Relaxed crystal structures

Ca7Ni4Sn13 (P4/m), relaxed in r2SCAN:
{"group": "P4/m", "cell": {"a": 11.201, "c": 4.596}, "sites": [["Ca", "1a", 0, 0, 0], ["Ca", "2f", 0, 0.5, 0.5], ["Ca", "4k", 0.3297, 0.3384, 0.5], ["Ni", "4j", 0.1194, 0.7256, 0], ["Sn", "1c", 0.5, 0.5, 0], ["Sn", "4j", 0.1106, 0.2841, 0], ["Sn", "4j", 0.2138, 0.5192, 0], ["Sn", "4k", 0.0771, 0.8093, 0.5]]}

CaNi5Si3 (P4/mmm), relaxed in r2SCAN:
{"group": "P4/mmm", "cell": {"a": 3.916, "c": 7.629}, "sites": [["Ca", "1a", 0, 0, 0], ["Ni", "4i", 0, 0.5, 0.3183], ["Ni", "1d", 0.5, 0.5, 0.5], ["Si", "1b", 0, 0, 0.5], ["Si", "2h", 0.5, 0.5, 0.1644]]}

CaNi5Si3 (Cm), relaxed in r2SCAN:
{"group": "Cm", "cell": {"a": 11.371, "b": 4.132, "c": 7.514, "beta": 133.75}, "sites": [["Ca", "2a", 0.5, 0, 0], ["Ni", "2a", 0.4167, 0, 0.2902], ["Si", "2a", 0.0975, 0, 0.4539], ["Si", "2a", 0.5938, 0, 0.6963], ["Si", "2a", 0.8882, 0, 0.4854], ["Ni", "2a", 0.1702, 0, 0.8546], ["Ni", "2a", 0.304, 0, 0.4718], ["Ni", "2a", 0.816, 0, 0.1005], ["Ni", "2a", 0.7117, 0, 0.5369]]}
